Relaxed surfaces of NbGa2 (I41/amd)

Miller indices refer to the conventional cell with roughly a = 3.8 Å, c = 26.4 Å. A slab's termination, or an adsorbate's site, needn't be the most stable one. Unless it was free, the lattice is the bulk crystal's, which may come from another functional.

A (116) slab with H added as an adsorbate (32 Ga, 1 H and 16 Nb atoms), relaxed in RPBE with the first 24 atoms held:
49
Lattice="5.5327 0 0 0 15.587 0 0 0 22.1226" pbc="T T F"
Ga 4.902 2.575 6.032
Ga 0.759 5.249 6.05
Ga 3.536 5.211 6.001
Ga 0.63 10.368 6.032
Ga 1.996 13.004 6.001
Ga 4.774 13.043 6.05
Ga 3.384 0.204 6.161
Ga 2.148 7.998 6.161
Nb 4.926 7.712 6.514
Nb 0.606 15.505 6.514
Nb 2.089 2.82 6.561
Nb 3.444 10.614 6.561
Ga 2.146 0.929 8.591
Ga 0.738 3.693 8.64
Ga 3.551 3.686 8.586
Nb 2.183 6.097 8.58
Ga 3.386 8.723 8.591
Ga 1.982 11.479 8.586
Ga 4.795 11.487 8.64
Nb 3.35 13.89 8.58
Nb 4.891 1.223 8.724
Ga 4.913 6.281 8.745
Nb 0.641 9.017 8.724
Ga 0.62 14.074 8.745
Nb 4.913 4.473 10.884
Ga 0.653 7.203 10.882
Nb 0.636 12.277 10.897
Ga 4.907 15.015 10.879
Ga 0.732 1.999 10.969
Ga 3.538 2.037 11.045
Ga 2.167 4.783 11.023
Ga 4.798 9.814 10.976
Ga 3.379 12.582 11.036
Nb 3.386 7.42 11.063
Ga 1.98 9.815 11.054
Nb 2.18 15.216 11.061
Nb 1.995 2.921 13.084
Nb 3.462 10.678 13.071
Nb 4.917 13.593 13.117
Nb 0.695 5.781 13.159
Ga 3.526 5.63 13.391
Ga 4.791 3.102 13.542
Ga 2.142 13.298 13.466
Ga 0.71 0.462 13.605
Ga 3.471 0.485 13.647
Ga 4.833 8.288 13.588
Ga 0.643 10.953 13.597
Ga 2.04 8.319 13.692
H 1.571 4.429 14.282

A (116) slab with H added as an adsorbate (32 Ga, 1 H and 16 Nb atoms), relaxed in RPBE with the first 24 atoms held:
49
Lattice="5.5327 0 0 0 15.587 0 0 0 22.1226" pbc="T T F"
Ga 4.902 2.575 6.032
Ga 0.759 5.249 6.05
Ga 3.536 5.211 6.001
Ga 0.63 10.368 6.032
Ga 1.996 13.004 6.001
Ga 4.774 13.043 6.05
Ga 3.384 0.204 6.161
Ga 2.148 7.998 6.161
Nb 4.926 7.712 6.514
Nb 0.606 15.505 6.514
Nb 2.089 2.82 6.561
Nb 3.444 10.614 6.561
Ga 2.146 0.929 8.591
Ga 0.738 3.693 8.64
Ga 3.551 3.686 8.586
Nb 2.183 6.097 8.58
Ga 3.386 8.723 8.591
Ga 1.982 11.479 8.586
Ga 4.795 11.487 8.64
Nb 3.35 13.89 8.58
Nb 4.891 1.223 8.724
Ga 4.913 6.281 8.745
Nb 0.641 9.017 8.724
Ga 0.62 14.074 8.745
Nb 4.883 4.484 10.893
Ga 0.614 7.224 10.876
Nb 0.658 12.276 10.911
Ga 4.888 15.001 10.866
Ga 0.751 2.02 10.951
Ga 2.139 4.783 11.026
Nb 3.344 7.396 11.027
Ga 1.976 9.804 11.029
Ga 4.786 9.808 10.976
Ga 3.409 12.566 11.004
Ga 3.562 2.013 11.059
Nb 2.158 15.203 11.13
Nb 2.065 2.922 13.057
Nb 0.593 5.797 13.108
Nb 3.421 10.67 13.052
Nb 4.948 13.67 13.154
Ga 2.194 13.249 13.399
Ga 0.69 0.573 13.504
Ga 3.365 5.528 13.458
Ga 4.88 3.175 13.593
Ga 4.755 8.239 13.56
Ga 1.982 8.268 13.631
Ga 0.599 10.879 13.576
Ga 3.489 0.541 13.672
H 0.696 13.527 14.535

A (116) slab with N added as an adsorbate (32 Ga, 1 N and 16 Nb atoms), relaxed in RPBE with the first 24 atoms held:
49
Lattice="5.5327 0 0 0 15.587 0 0 0 22.1226" pbc="T T F"
Ga 4.902 2.575 6.032
Ga 0.759 5.249 6.05
Ga 3.536 5.211 6.001
Ga 0.63 10.368 6.032
Ga 1.996 13.004 6.001
Ga 4.774 13.043 6.05
Ga 3.384 0.204 6.161
Ga 2.148 7.998 6.161
Nb 4.926 7.712 6.514
Nb 0.606 15.505 6.514
Nb 2.089 2.82 6.561
Nb 3.444 10.614 6.561
Ga 2.146 0.929 8.591
Ga 0.738 3.693 8.64
Ga 3.551 3.686 8.586
Nb 2.183 6.097 8.58
Ga 3.386 8.723 8.591
Ga 1.982 11.479 8.586
Ga 4.795 11.487 8.64
Nb 3.35 13.89 8.58
Nb 4.891 1.223 8.724
Ga 4.913 6.281 8.745
Nb 0.641 9.017 8.724
Ga 0.62 14.074 8.745
Nb 4.896 4.456 10.856
Ga 0.608 7.192 10.872
Nb 0.639 12.272 10.892
Ga 4.904 15.013 10.872
Ga 0.742 2.017 11.003
Ga 3.551 2.032 11.043
Ga 2.148 4.794 11.035
Ga 1.998 9.839 11.046
Ga 4.802 9.789 10.983
Ga 3.383 12.608 11.015
Nb 2.173 15.225 11.037
Nb 3.323 7.404 11.131
Nb 3.503 10.767 13.059
Nb 4.943 13.565 13.111
Nb 2.108 2.902 13.17
Nb 0.916 5.968 13.291
Ga 3.774 5.632 13.412
Ga 4.903 2.945 13.515
Ga 2.17 13.325 13.48
Ga 0.785 0.392 13.58
Ga 3.543 0.401 13.597
Ga 0.676 10.994 13.612
Ga 4.848 8.409 13.677
Ga 2.082 8.487 13.657
N 2.094 4.719 14.159

A (116) slab with N added as an adsorbate (32 Ga, 1 N and 16 Nb atoms), relaxed in RPBE with the first 24 atoms held:
49
Lattice="5.5327 0 0 0 15.587 0 0 0 22.1226" pbc="T T F"
Ga 4.902 2.575 6.032
Ga 0.759 5.249 6.05
Ga 3.536 5.211 6.001
Ga 0.63 10.368 6.032
Ga 1.996 13.004 6.001
Ga 4.774 13.043 6.05
Ga 3.384 0.204 6.161
Ga 2.148 7.998 6.161
Nb 4.926 7.712 6.514
Nb 0.606 15.505 6.514
Nb 2.089 2.82 6.561
Nb 3.444 10.614 6.561
Ga 2.146 0.929 8.591
Ga 0.738 3.693 8.64
Ga 3.551 3.686 8.586
Nb 2.183 6.097 8.58
Ga 3.386 8.723 8.591
Ga 1.982 11.479 8.586
Ga 4.795 11.487 8.64
Nb 3.35 13.89 8.58
Nb 4.891 1.223 8.724
Ga 4.913 6.281 8.745
Nb 0.641 9.017 8.724
Ga 0.62 14.074 8.745
Nb 4.841 4.462 10.835
Ga 0.648 7.184 10.887
Nb 0.64 12.273 10.89
Ga 4.921 15.01 10.881
Ga 0.722 2.033 11.032
Ga 3.532 2.047 11.031
Nb 3.387 7.437 11.041
Ga 4.804 9.818 10.974
Ga 3.381 12.603 11.026
Ga 2.099 4.816 11.085
Ga 1.98 9.818 11.055
Nb 2.188 15.264 11.086
Nb 3.474 10.704 13.065
Nb 4.94 13.549 13.114
Nb 1.998 2.953 13.229
Ga 3.507 5.677 13.258
Nb 0.726 5.833 13.308
Ga 2.157 13.277 13.483
Ga 3.49 0.347 13.622
Ga 0.715 0.401 13.552
Ga 4.814 8.322 13.6
Ga 0.651 10.935 13.599
Ga 4.65 3.071 13.698
Ga 2.052 8.367 13.704
N 0.74 4.058 14.274

A (116) slab (32 Ga and 16 Nb atoms), relaxed in RPBE with the first 24 atoms held:
48
Lattice="5.5327 0 0 0 15.587 0 0 0 22.1226" pbc="T T F"
Ga 4.902 2.575 6.032
Ga 0.759 5.249 6.05
Ga 3.536 5.211 6.001
Ga 0.63 10.368 6.032
Ga 1.996 13.004 6.001
Ga 4.774 13.043 6.05
Ga 3.384 0.204 6.161
Ga 2.148 7.998 6.161
Nb 4.926 7.712 6.514
Nb 0.606 15.505 6.514
Nb 2.089 2.82 6.561
Nb 3.444 10.614 6.561
Ga 2.146 0.929 8.591
Ga 0.738 3.693 8.64
Ga 3.551 3.686 8.586
Nb 2.183 6.097 8.58
Ga 3.386 8.723 8.591
Ga 1.982 11.479 8.586
Ga 4.795 11.487 8.64
Nb 3.35 13.89 8.58
Nb 4.891 1.223 8.724
Ga 4.913 6.281 8.745
Nb 0.641 9.017 8.724
Ga 0.62 14.074 8.745
Nb 4.893 4.482 10.898
Ga 0.61 7.219 10.873
Nb 0.641 12.272 10.895
Ga 4.924 15.014 10.874
Ga 0.745 2.007 10.979
Ga 3.562 2.018 11.041
Ga 2.148 4.772 11.031
Nb 3.34 7.401 11.046
Ga 1.976 9.811 11.04
Ga 4.793 9.799 10.981
Ga 3.385 12.564 11.028
Nb 2.197 15.196 11.047
Nb 2.092 2.877 13.062
Nb 0.61 5.79 13.106
Nb 3.447 10.676 13.061
Nb 4.928 13.58 13.103
Ga 3.386 5.502 13.461
Ga 2.149 13.298 13.455
Ga 0.767 0.445 13.576
Ga 3.543 0.493 13.629
Ga 4.906 3.131 13.592
Ga 4.778 8.246 13.581
Ga 2 8.292 13.619
Ga 0.634 10.928 13.589
